Relaxed structures from a DFT study of MoO(NH2)Cl4 adsorbed on Mo/N-terminated β-Mo2N(001)

They can include metastable forms and reference structures, such as a clean host or a free molecule. Learned potentials proposed many of the starting structures, and made any amorphous part.

A slab (Cl4H2Mo73N37O, net moment 0.3 μB), relaxed in rev-vdW-DF2 with the first 72 atoms held:
117
Lattice="12.0037 0 0 -3.0009 9.0027 0 0 0 27.5" pbc="T T F"
Mo 1.511 1.5 6
Mo 7.512 1.5 6
Mo -1.49 4.501 6
Mo 4.511 4.501 6
Mo 1.51 7.502 6
Mo 7.512 7.502 6
N 0.01 0 6.094
N 6.012 0 6.094
N 3.011 3.001 6.094
N 9.013 3.001 6.094
N 0.01 6.002 6.094
N 6.012 6.002 6.094
Mo 4.511 1.5 6.189
Mo 10.513 1.5 6.189
Mo 1.511 4.501 6.189
Mo 7.512 4.501 6.189
Mo -1.49 7.502 6.189
Mo 4.511 7.502 6.189
Mo 3.011 0 7.997
Mo 9.013 0 7.997
Mo 0.01 3.001 7.997
Mo 6.012 3.001 7.997
Mo 3.011 6.002 7.997
Mo 9.013 6.002 7.997
N 1.511 1.5 8.091
N 7.512 1.5 8.091
N -1.49 4.501 8.091
N 4.511 4.501 8.091
N 1.51 7.502 8.091
N 7.512 7.502 8.091
Mo 0.01 0 8.185
Mo 6.012 0 8.185
Mo 3.011 3.001 8.185
Mo 9.013 3.001 8.185
Mo 0.01 6.002 8.185
Mo 6.012 6.002 8.185
Mo 4.511 1.5 9.993
Mo 10.513 1.5 9.993
Mo 1.511 4.501 9.993
Mo 7.512 4.501 9.993
Mo -1.49 7.502 9.993
Mo 4.511 7.502 9.993
N 3.011 0 10.088
N 9.013 0 10.088
N 0.01 3.001 10.088
N 6.012 3.001 10.088
N 3.011 6.002 10.088
N 9.013 6.002 10.088
Mo 1.511 1.5 10.182
Mo 7.512 1.5 10.182
Mo -1.49 4.501 10.182
Mo 4.511 4.501 10.182
Mo 1.51 7.502 10.182
Mo 7.512 7.502 10.182
Mo 0.01 0 11.99
Mo 6.012 0 11.99
Mo 3.011 3.001 11.99
Mo 9.013 3.001 11.99
Mo 0.01 6.002 11.99
Mo 6.012 6.002 11.99
N 4.511 1.5 12.084
N 10.513 1.5 12.084
N 1.511 4.501 12.084
N 7.512 4.501 12.084
N -1.49 7.502 12.084
N 4.511 7.502 12.084
Mo 3.011 0 12.178
Mo 9.013 0 12.178
Mo 0.01 3.001 12.178
Mo 6.012 3.001 12.178
Mo 3.011 6.002 12.178
Mo 9.013 6.002 12.178
N 11.994 0.017 14.036
N 9.024 2.999 14.05
N -0.011 6.037 14.024
Mo 1.534 1.522 14.092
N 3.002 2.997 14.132
Mo -1.49 4.535 14.098
N 6.021 5.981 14.06
N 3.051 8.967 14.059
Mo 4.525 1.445 14.208
Mo 7.542 1.48 14.162
Mo 10.475 1.464 14.235
Mo 4.469 4.475 14.182
Mo 1.526 4.608 14.209
Mo -1.535 7.509 14.242
Mo 1.503 7.486 14.159
Mo 7.512 7.507 14.163
Mo 7.557 4.525 14.254
Mo 4.521 7.487 14.268
Mo 5.956 0.074 16.049
Mo 6.072 2.999 15.983
Mo 6.019 6.006 16.048
Mo 8.966 6.029 15.967
Mo -0.015 8.965 15.978
Mo 5.982 8.995 15.973
Mo 8.973 8.984 16.029
Mo 0.058 3.02 16.131
Mo 9.035 2.981 16.053
Mo -0.044 5.98 16.148
Mo 2.998 6.043 16.057
N 1.485 1.424 16.176
Mo 3.444 2.67 16.235
N 10.397 4.551 16.184
O 1.955 4.08 16.284
N 4.619 4.516 16.293
N 1.481 7.544 16.277
N 7.525 1.486 16.35
N 7.471 7.523 16.36
Mo 1.079 4.289 18.223
N -0.263 5.908 18.261
Cl -0.737 2.641 18.402
Cl 2.907 5.954 18.513
Cl 2.984 2.554 18.627
H -1.186 5.659 18.641
H 0.099 6.681 18.831
Cl 0.922 4.38 20.579

A slab (Cl4H2Mo73N37O), relaxed in rev-vdW-DF2 with the first 72 atoms held:
117
Lattice="12.0037 0 0 -3.0009 9.0027 0 0 0 27.5" pbc="T T F"
Mo 1.511 1.5 6
Mo 7.512 1.5 6
Mo -1.49 4.501 6
Mo 4.511 4.501 6
Mo 1.51 7.502 6
Mo 7.512 7.502 6
N 0.01 0 6.094
N 6.012 0 6.094
N 3.011 3.001 6.094
N 9.013 3.001 6.094
N 0.01 6.002 6.094
N 6.012 6.002 6.094
Mo 4.511 1.5 6.189
Mo 10.513 1.5 6.189
Mo 1.511 4.501 6.189
Mo 7.512 4.501 6.189
Mo -1.49 7.502 6.189
Mo 4.511 7.502 6.189
Mo 3.011 0 7.997
Mo 9.013 0 7.997
Mo 0.01 3.001 7.997
Mo 6.012 3.001 7.997
Mo 3.011 6.002 7.997
Mo 9.013 6.002 7.997
N 1.511 1.5 8.091
N 7.512 1.5 8.091
N -1.49 4.501 8.091
N 4.511 4.501 8.091
N 1.51 7.502 8.091
N 7.512 7.502 8.091
Mo 0.01 0 8.185
Mo 6.012 0 8.185
Mo 3.011 3.001 8.185
Mo 9.013 3.001 8.185
Mo 0.01 6.002 8.185
Mo 6.012 6.002 8.185
Mo 4.511 1.5 9.993
Mo 10.513 1.5 9.993
Mo 1.511 4.501 9.993
Mo 7.512 4.501 9.993
Mo -1.49 7.502 9.993
Mo 4.511 7.502 9.993
N 3.011 0 10.088
N 9.013 0 10.088
N 0.01 3.001 10.088
N 6.012 3.001 10.088
N 3.011 6.002 10.088
N 9.013 6.002 10.088
Mo 1.511 1.5 10.182
Mo 7.512 1.5 10.182
Mo -1.49 4.501 10.182
Mo 4.511 4.501 10.182
Mo 1.51 7.502 10.182
Mo 7.512 7.502 10.182
Mo 0.01 0 11.99
Mo 6.012 0 11.99
Mo 3.011 3.001 11.99
Mo 9.013 3.001 11.99
Mo 0.01 6.002 11.99
Mo 6.012 6.002 11.99
N 4.511 1.5 12.084
N 10.513 1.5 12.084
N 1.511 4.501 12.084
N 7.512 4.501 12.084
N -1.49 7.502 12.084
N 4.511 7.502 12.084
Mo 3.011 0 12.178
Mo 9.013 0 12.178
Mo 0.01 3.001 12.178
Mo 6.012 3.001 12.178
Mo 3.011 6.002 12.178
Mo 9.013 6.002 12.178
N 5.989 0.02 14.038
N 3.013 3.003 14.04
Mo 4.492 4.532 14.03
N 5.98 6.035 14.033
Mo 7.537 1.53 14.119
N 9.001 3.003 14.124
N 0.011 5.987 14.061
N -2.961 8.965 14.068
Mo 4.467 1.449 14.222
Mo 10.531 1.447 14.207
Mo 1.56 1.485 14.169
Mo 10.471 4.48 14.19
Mo 7.522 4.598 14.205
Mo 1.495 7.513 14.168
Mo 4.457 7.518 14.237
Mo 7.498 7.483 14.173
Mo 1.563 4.527 14.255
Mo -1.466 7.507 14.273
Mo 5.989 0.003 16.031
Mo 0.068 3.002 15.984
Mo 0.028 5.993 16.049
Mo 2.985 6.016 15.966
Mo -0.003 8.985 15.986
Mo 6.006 8.969 15.983
Mo 11.965 0.087 16.053
Mo 3.074 2.921 16.072
N 4.439 4.573 16.104
Mo 8.979 6.015 16.072
Mo 6.007 6.057 16.105
N 7.513 1.42 16.223
Mo 9.422 2.667 16.224
O 7.923 4.056 16.245
N 1.519 1.486 16.335
Mo 6.062 3.061 16.251
N -1.397 4.516 16.307
N 7.526 7.572 16.311
N 1.489 7.518 16.35
Cl 4.471 2.227 18.044
Mo 7.107 4.342 18.246
N 8.698 5.752 18.193
Cl 5.521 6.161 18.493
Cl 9.01 2.713 18.645
H 9.528 5.385 18.674
H 8.411 6.617 18.666
Cl 6.541 3.862 20.428

A slab (Cl4H2Mo73N37O, net moment 0.1 μB), relaxed in rev-vdW-DF2 with the first 72 atoms held:
117
Lattice="12.0037 0 0 -3.0009 9.0027 0 0 0 27.5" pbc="T T F"
Mo 1.511 1.5 6
Mo 7.512 1.5 6
Mo -1.49 4.501 6
Mo 4.511 4.501 6
Mo 1.51 7.502 6
Mo 7.512 7.502 6
N 0.01 0 6.094
N 6.012 0 6.094
N 3.011 3.001 6.094
N 9.013 3.001 6.094
N 0.01 6.002 6.094
N 6.012 6.002 6.094
Mo 4.511 1.5 6.189
Mo 10.513 1.5 6.189
Mo 1.511 4.501 6.189
Mo 7.512 4.501 6.189
Mo -1.49 7.502 6.189
Mo 4.511 7.502 6.189
Mo 3.011 0 7.997
Mo 9.013 0 7.997
Mo 0.01 3.001 7.997
Mo 6.012 3.001 7.997
Mo 3.011 6.002 7.997
Mo 9.013 6.002 7.997
N 1.511 1.5 8.091
N 7.512 1.5 8.091
N -1.49 4.501 8.091
N 4.511 4.501 8.091
N 1.51 7.502 8.091
N 7.512 7.502 8.091
Mo 0.01 0 8.185
Mo 6.012 0 8.185
Mo 3.011 3.001 8.185
Mo 9.013 3.001 8.185
Mo 0.01 6.002 8.185
Mo 6.012 6.002 8.185
Mo 4.511 1.5 9.993
Mo 10.513 1.5 9.993
Mo 1.511 4.501 9.993
Mo 7.512 4.501 9.993
Mo -1.49 7.502 9.993
Mo 4.511 7.502 9.993
N 3.011 0 10.088
N 9.013 0 10.088
N 0.01 3.001 10.088
N 6.012 3.001 10.088
N 3.011 6.002 10.088
N 9.013 6.002 10.088
Mo 1.511 1.5 10.182
Mo 7.512 1.5 10.182
Mo -1.49 4.501 10.182
Mo 4.511 4.501 10.182
Mo 1.51 7.502 10.182
Mo 7.512 7.502 10.182
Mo 0.01 0 11.99
Mo 6.012 0 11.99
Mo 3.011 3.001 11.99
Mo 9.013 3.001 11.99
Mo 0.01 6.002 11.99
Mo 6.012 6.002 11.99
N 4.511 1.5 12.084
N 10.513 1.5 12.084
N 1.511 4.501 12.084
N 7.512 4.501 12.084
N -1.49 7.502 12.084
N 4.511 7.502 12.084
Mo 3.011 0 12.178
Mo 9.013 0 12.178
Mo 0.01 3.001 12.178
Mo 6.012 3.001 12.178
Mo 3.011 6.002 12.178
Mo 9.013 6.002 12.178
N 5.997 0.029 14.046
N 5.983 6.044 14.029
Mo 7.552 1.519 14.14
N 3.026 3.005 14.052
N 8.995 3.01 14.114
Mo 4.504 4.541 14.12
N 0.023 5.989 14.056
Mo 7.514 7.494 14.11
N -2.949 8.976 14.054
Mo 1.536 1.469 14.155
Mo 4.473 1.467 14.246
Mo 10.524 1.452 14.21
Mo 10.473 4.48 14.154
Mo 7.542 4.63 14.201
Mo 1.511 7.499 14.165
Mo 4.463 7.516 14.234
Mo 1.557 4.538 14.254
Mo -1.48 7.489 14.266
Mo 3.005 0.008 15.978
Mo 11.96 0.074 16.046
Mo 0.07 3.011 15.966
Mo 2.964 2.975 16.044
Mo 0.009 6.005 16.046
Mo 2.982 6.026 15.987
Mo 9.037 6.069 16.047
Mo 2.966 8.989 16.037
Mo 6.003 8.955 15.978
Mo 5.91 5.959 16.108
Mo 9.378 2.64 16.219
N -1.408 4.49 16.248
N 4.384 4.487 16.228
N 7.484 7.52 16.211
N 7.485 1.405 16.253
Mo 6.056 3.053 16.275
O 7.922 4.087 16.25
N 1.506 1.472 16.356
N 1.474 7.51 16.358
Mo 7.144 4.342 18.245
N 5.621 2.916 18.337
Cl 5.507 6.129 18.499
Cl 9.006 6.064 18.497
Cl 9.008 2.673 18.624
H 4.715 3.27 18.673
H 5.847 2.075 18.879
Cl 7.042 4.292 20.613

A slab (Cl4H2Mo73N37O, net moment 0.3 μB), relaxed in rev-vdW-DF2 with the first 72 atoms held:
117
Lattice="12.0037 0 0 -3.0009 9.0027 0 0 0 27.5" pbc="T T F"
Mo 1.511 1.5 6
Mo 7.512 1.5 6
Mo -1.49 4.501 6
Mo 4.511 4.501 6
Mo 1.51 7.502 6
Mo 7.512 7.502 6
N 0.01 0 6.094
N 6.012 0 6.094
N 3.011 3.001 6.094
N 9.013 3.001 6.094
N 0.01 6.002 6.094
N 6.012 6.002 6.094
Mo 4.511 1.5 6.189
Mo 10.513 1.5 6.189
Mo 1.511 4.501 6.189
Mo 7.512 4.501 6.189
Mo -1.49 7.502 6.189
Mo 4.511 7.502 6.189
Mo 3.011 0 7.997
Mo 9.013 0 7.997
Mo 0.01 3.001 7.997
Mo 6.012 3.001 7.997
Mo 3.011 6.002 7.997
Mo 9.013 6.002 7.997
N 1.511 1.5 8.091
N 7.512 1.5 8.091
N -1.49 4.501 8.091
N 4.511 4.501 8.091
N 1.51 7.502 8.091
N 7.512 7.502 8.091
Mo 0.01 0 8.185
Mo 6.012 0 8.185
Mo 3.011 3.001 8.185
Mo 9.013 3.001 8.185
Mo 0.01 6.002 8.185
Mo 6.012 6.002 8.185
Mo 4.511 1.5 9.993
Mo 10.513 1.5 9.993
Mo 1.511 4.501 9.993
Mo 7.512 4.501 9.993
Mo -1.49 7.502 9.993
Mo 4.511 7.502 9.993
N 3.011 0 10.088
N 9.013 0 10.088
N 0.01 3.001 10.088
N 6.012 3.001 10.088
N 3.011 6.002 10.088
N 9.013 6.002 10.088
Mo 1.511 1.5 10.182
Mo 7.512 1.5 10.182
Mo -1.49 4.501 10.182
Mo 4.511 4.501 10.182
Mo 1.51 7.502 10.182
Mo 7.512 7.502 10.182
Mo 0.01 0 11.99
Mo 6.012 0 11.99
Mo 3.011 3.001 11.99
Mo 9.013 3.001 11.99
Mo 0.01 6.002 11.99
Mo 6.012 6.002 11.99
N 4.511 1.5 12.084
N 10.513 1.5 12.084
N 1.511 4.501 12.084
N 7.512 4.501 12.084
N -1.49 7.502 12.084
N 4.511 7.502 12.084
Mo 3.011 0 12.178
Mo 9.013 0 12.178
Mo 0.01 3.001 12.178
Mo 6.012 3.001 12.178
Mo 3.011 6.002 12.178
Mo 9.013 6.002 12.178
N 6.002 0.003 14.049
N 3.031 2.983 14.036
N 0.032 5.966 14.024
N 0.02 0.005 14.133
Mo 1.486 1.481 14.09
N 8.975 3.037 14.06
N 6.003 6.022 14.061
Mo 1.511 7.469 14.091
Mo 4.551 1.538 14.235
Mo 7.483 1.52 14.163
Mo 10.501 1.558 14.207
Mo -1.482 4.518 14.162
Mo 1.557 4.495 14.242
Mo 4.512 4.495 14.164
Mo -1.508 7.394 14.208
Mo 7.556 7.528 14.183
Mo 7.504 4.518 14.269
Mo 4.467 7.479 14.254
Mo 8.952 0.004 15.982
Mo 9.071 2.926 16.05
Mo 0.037 3.037 15.977
Mo 3.054 3.021 16.029
Mo 6.044 3.01 15.973
Mo 3.057 5.975 15.965
Mo 6.004 6 16.048
Mo 5.989 0.022 16.054
Mo 0.062 6.019 16.147
Mo 9.026 5.961 16.058
Mo -0.039 8.984 16.13
Mo 11.581 0.33 16.235
N 1.538 1.577 16.174
N 1.627 7.452 16.176
N -1.461 4.458 16.281
N 7.404 7.487 16.295
O -1.935 7.923 16.284
N 7.501 1.517 16.351
N 4.553 4.482 16.36
Mo -1.054 7.715 18.219
N 0.284 6.093 18.258
Cl 3.771 0.35 18.398
Cl 9.118 6.053 18.514
Cl 0.042 0.448 18.626
H 1.206 6.338 18.641
H -0.083 5.321 18.826
Cl -0.897 7.625 20.576

A slab (Cl4H2Mo73N37O, net moment 0.6 μB), relaxed in rev-vdW-DF2 with the first 72 atoms held:
117
Lattice="12.0037 0 0 -3.0009 9.0027 0 0 0 27.5" pbc="T T F"
Mo 1.511 1.5 6
Mo 7.512 1.5 6
Mo -1.49 4.501 6
Mo 4.511 4.501 6
Mo 1.51 7.502 6
Mo 7.512 7.502 6
N 0.01 0 6.094
N 6.012 0 6.094
N 3.011 3.001 6.094
N 9.013 3.001 6.094
N 0.01 6.002 6.094
N 6.012 6.002 6.094
Mo 4.511 1.5 6.189
Mo 10.513 1.5 6.189
Mo 1.511 4.501 6.189
Mo 7.512 4.501 6.189
Mo -1.49 7.502 6.189
Mo 4.511 7.502 6.189
Mo 3.011 0 7.997
Mo 9.013 0 7.997
Mo 0.01 3.001 7.997
Mo 6.012 3.001 7.997
Mo 3.011 6.002 7.997
Mo 9.013 6.002 7.997
N 1.511 1.5 8.091
N 7.512 1.5 8.091
N -1.49 4.501 8.091
N 4.511 4.501 8.091
N 1.51 7.502 8.091
N 7.512 7.502 8.091
Mo 0.01 0 8.185
Mo 6.012 0 8.185
Mo 3.011 3.001 8.185
Mo 9.013 3.001 8.185
Mo 0.01 6.002 8.185
Mo 6.012 6.002 8.185
Mo 4.511 1.5 9.993
Mo 10.513 1.5 9.993
Mo 1.511 4.501 9.993
Mo 7.512 4.501 9.993
Mo -1.49 7.502 9.993
Mo 4.511 7.502 9.993
N 3.011 0 10.088
N 9.013 0 10.088
N 0.01 3.001 10.088
N 6.012 3.001 10.088
N 3.011 6.002 10.088
N 9.013 6.002 10.088
Mo 1.511 1.5 10.182
Mo 7.512 1.5 10.182
Mo -1.49 4.501 10.182
Mo 4.511 4.501 10.182
Mo 1.51 7.502 10.182
Mo 7.512 7.502 10.182
Mo 0.01 0 11.99
Mo 6.012 0 11.99
Mo 3.011 3.001 11.99
Mo 9.013 3.001 11.99
Mo 0.01 6.002 11.99
Mo 6.012 6.002 11.99
N 4.511 1.5 12.084
N 10.513 1.5 12.084
N 1.511 4.501 12.084
N 7.512 4.501 12.084
N -1.49 7.502 12.084
N 4.511 7.502 12.084
Mo 3.011 0 12.178
Mo 9.013 0 12.178
Mo 0.01 3.001 12.178
Mo 6.012 3.001 12.178
Mo 3.011 6.002 12.178
Mo 9.013 6.002 12.178
N 3.05 2.966 14.028
N 3.032 8.984 14.05
N 11.978 0.043 14.052
Mo 1.505 1.507 14.06
N 9.014 3.023 14.055
N 0.019 5.998 14.111
N 6.022 6.004 14.063
Mo 4.569 1.503 14.242
Mo 7.505 1.506 14.169
Mo 10.467 1.488 14.241
Mo -1.452 4.548 14.182
Mo 1.636 4.512 14.197
Mo 4.529 4.458 14.152
Mo -1.509 7.548 14.213
Mo 1.49 7.455 14.156
Mo 7.487 7.54 14.163
Mo 7.481 4.467 14.262
Mo 4.536 7.521 14.259
Mo 3.043 0.032 15.961
Mo 9.023 0.008 15.977
Mo 6.051 3.004 15.995
Mo 9.01 2.97 16.048
Mo 3.058 6.024 16.04
Mo 8.958 6.014 15.978
Mo 3.026 8.999 16.038
N 1.5 1.41 16.141
Mo 3.03 2.953 16.112
Mo 5.979 6.006 16.052
Mo 9.032 8.885 16.052
Mo 0.048 3.017 16.164
O 1.084 4.862 16.232
N 4.564 4.452 16.265
N 10.383 4.502 16.293
Mo -0.373 6.29 16.259
N 1.513 7.545 16.254
N 7.518 1.476 16.36
N 7.455 7.489 16.359
Mo 1.281 4.126 18.252
N -0.149 5.797 18.35
Cl -0.375 2.329 18.453
Cl 3.137 2.481 18.503
Cl 2.959 5.945 18.494
H -1.007 5.483 18.817
H 0.253 6.522 18.955
Cl 1.212 4.158 20.609
